Relaxed crystal structures

MgZn2P2 (P-3m1), relaxed in r2SCAN+rVV10:
{"group": "P-3m1", "cell": {"a": 3.909, "c": 6.46}, "sites": [["Mg", "1a", 0, 0, 0], ["Zn", "2d", "1/3", "2/3", 0.368], ["P", "2d", "1/3", "2/3", 0.7568]]}

Mg2PbP2 (P-3m1), relaxed in r2SCAN+rVV10:
{"group": "P-3m1", "cell": {"a": 4.288, "c": 7.068}, "sites": [["Pb", "1a", 0, 0, 0], ["Mg", "2d", "1/3", "2/3", 0.364], ["P", "2d", "1/3", "2/3", 0.7367]]}

MgBe2P2 (P-3m1), relaxed in LAK:
{"group": "P-3m1", "cell": {"a": 3.651, "c": 6.186}, "sites": [["Mg", "1a", 0, 0, 0], ["Be", "2d", "1/3", "2/3", 0.3742], ["P", "2d", "1/3", "2/3", 0.7331]]}

MgBe2P2 (P-3m1), relaxed in r2SCAN+rVV10:
{"group": "P-3m1", "cell": {"a": 3.639, "c": 6.191}, "sites": [["Mg", "1a", 0, 0, 0], ["Be", "2d", "1/3", "2/3", 0.3738], ["P", "2d", "1/3", "2/3", 0.7333]]}

ThMg2C2 (P-3m1), relaxed in r2SCAN:
{"group": "P-3m1", "cell": {"a": 3.822, "c": 6.227}, "sites": [["Th", "1a", 0, 0, 0], ["Mg", "2d", "1/3", "2/3", 0.3726], ["C", "2d", "1/3", "2/3", 0.759]]}

Tl2MgS2 (P-3m1), relaxed in r2SCAN+rVV10:
{"group": "P-3m1", "cell": {"a": 3.818, "c": 9.768}, "sites": [["Mg", "1a", 0, 0, 0], ["Tl", "2d", "1/3", "2/3", 0.3359], ["S", "2d", "1/3", "2/3", 0.8541]]}

Tl2MgSe2 (P-3m1), relaxed in r2SCAN+rVV10:
{"group": "P-3m1", "cell": {"a": 4.004, "c": 9.788}, "sites": [["Mg", "1a", 0, 0, 0], ["Tl", "2d", "1/3", "2/3", 0.3472], ["Se", "2d", "1/3", "2/3", 0.8469]]}

MgIn2S2 (P-3m1), relaxed in r2SCAN+rVV10:
{"group": "P-3m1", "cell": {"a": 3.776, "c": 9.018}, "sites": [["Mg", "1a", 0, 0, 0], ["In", "2d", "1/3", "2/3", 0.3603], ["S", "2d", "1/3", "2/3", 0.8393]]}
